Relaxed surfaces of GaAlBi2 (I-42d)

Miller indices refer to the conventional cell with roughly a = 6.5 Å, c = 12.9 Å. A slab's termination, or an adsorbate's site, needn't be the most stable one. Unless it was free, the lattice is the bulk crystal's, which may come from another functional.

A (110) slab (4 Al, 8 Bi and 4 Ga atoms), relaxed in RPBE with the first 8 atoms held:
16
Lattice="7.9808 0 0 -2.6611 7.524 0 0 0 21.3795" pbc="T T F"
Bi -0.022 2.833 5.675
Bi 2.631 6.616 5.685
Al 7.691 0.206 6.608
Ga 2.403 3.954 6.573
Al -1.159 3.635 8.123
Ga 1.479 7.417 8.141
Bi 4.141 2.73 8.395
Bi -1.204 6.472 8.371
Bi 0.148 2.731 10.486
Bi 2.786 6.47 10.509
Ga -2.513 7.418 10.738
Al 2.827 3.634 10.754
Al 3.696 0.199 12.274
Ga 6.384 3.956 12.302
Bi 3.967 2.826 13.202
Bi -1.364 6.613 13.195

A (102) slab (8 Al, 16 Bi and 8 Ga atoms), relaxed in RPBE with the first 16 atoms held:
32
Lattice="6.5158 0 0 0 18.4304 0 0 0 21.3799" pbc="T T F"
Bi 4.854 2.325 5.691
Bi 4.839 6.91 5.676
Bi 4.851 11.499 5.669
Bi 4.869 16.126 5.69
Ga 6.193 0.013 6.579
Al 6.164 4.625 6.608
Al 6.153 9.203 6.602
Ga 6.188 13.806 6.575
Ga 3.45 2.313 8.144
Ga 3.437 6.915 8.135
Al 3.456 11.504 8.116
Al 3.469 16.116 8.137
Bi 1.782 4.61 8.397
Bi 1.784 9.222 8.373
Bi 1.817 13.814 8.374
Bi 1.814 18.418 8.388
Bi 5.078 2.313 10.504
Bi 5.038 6.902 10.51
Bi 5.043 11.51 10.482
Bi 5.067 16.133 10.493
Al 0.207 0.005 10.74
Ga 0.193 13.812 10.735
Al 0.2 4.625 10.763
Ga 0.184 9.205 10.75
Ga 2.932 2.307 12.301
Al 2.894 6.911 12.29
Al 2.91 11.496 12.275
Ga 2.93 16.109 12.306
Bi 1.594 4.614 13.214
Bi 1.587 9.211 13.21
Bi 1.596 13.794 13.19
Bi 1.603 18.427 13.189
